Relaxed structures: Fm-3m Pt(111) on Fm-3m K2Pt(111)

4 cells of Pt(111) on 1 of K2Pt(111), with [01-1] along [10-1]; the film is strained by −4.8% and −4.8% in the plane and +6.3% along its normal. The learned potential PET-MAD placed the film on the substrate, for up to three pairs of terminations. DFT then relaxed up to 6 Å on each side of the interface, with the rest of the substrate held and the rest of the film rigid, and the same atoms of each slab alone.

The interface (K12Pt30), relaxed in r2SCAN+rVV10:
42
Lattice="5.2999 0 0 -2.65 4.5899 0 0 0 50.4" pbc="T T F"
K 0.008 0.014 6.787
Pt 2.655 1.543 7.945
K 0.01 3.073 9.024
K 2.65 1.532 11.176
Pt 0 3.06 12.245
K 0 0 13.326
K 0 3.06 15.49
Pt 0 0 16.572
K 2.65 1.53 17.654
K 0 0 19.817
Pt 2.65 1.53 20.899
K 0 3.06 21.981
K 2.65 1.53 24.145
Pt 0 3.06 25.227
K 5.294 0.001 25.908
K 2.604 1.513 28.381
K -0.041 3.04 28.601
Pt 2.606 4.566 29.169
Pt 1.268 0.72 31.411
Pt 3.905 0.721 31.395
Pt 2.585 3.025 31.455
Pt -0.064 3.009 31.609
Pt -0.068 1.007 33.913
Pt 2.582 1 33.853
Pt -1.4 3.298 33.977
Pt 1.265 3.3 33.974
Pt 1.263 1.046 36.329
Pt 3.905 1.044 36.33
Pt -0.066 3.339 36.376
Pt 2.585 3.343 36.378
Pt -0.072 1.134 38.784
Pt 2.578 1.134 38.784
Pt -1.397 3.429 38.784
Pt 1.253 3.429 38.784
Pt 1.258 1.895 41.189
Pt 3.908 1.895 41.189
Pt -0.067 4.19 41.189
Pt 2.583 4.19 41.189
Pt 1.255 0.362 43.651
Pt 3.905 0.362 43.651
Pt -0.07 2.657 43.651
Pt 2.58 2.657 43.651

The strained slab of Fm-3m Pt(111) alone (Pt24), relaxed in r2SCAN+rVV10:
24
Lattice="5.2999 0 0 -2.65 4.5899 0 0 0 25.6" pbc="T T F"
Pt 1.246 0.679 6.748
Pt 3.896 0.679 6.748
Pt -0.079 2.974 6.745
Pt 2.571 2.974 6.744
Pt -0.075 0.974 9.188
Pt 2.575 0.974 9.188
Pt -1.4 3.269 9.186
Pt 1.25 3.269 9.186
Pt 1.258 1.054 11.601
Pt 3.908 1.054 11.601
Pt -0.067 3.349 11.6
Pt 2.583 3.349 11.6
Pt -0.066 1.187 14.025
Pt 2.584 1.187 14.025
Pt -1.391 3.482 14.025
Pt 1.259 3.482 14.025
Pt 1.264 1.948 16.43
Pt 3.914 1.948 16.43
Pt -0.061 4.243 16.43
Pt 2.589 4.243 16.43
Pt 1.261 0.415 18.892
Pt 3.911 0.415 18.892
Pt -0.064 2.71 18.892
Pt 2.586 2.71 18.892
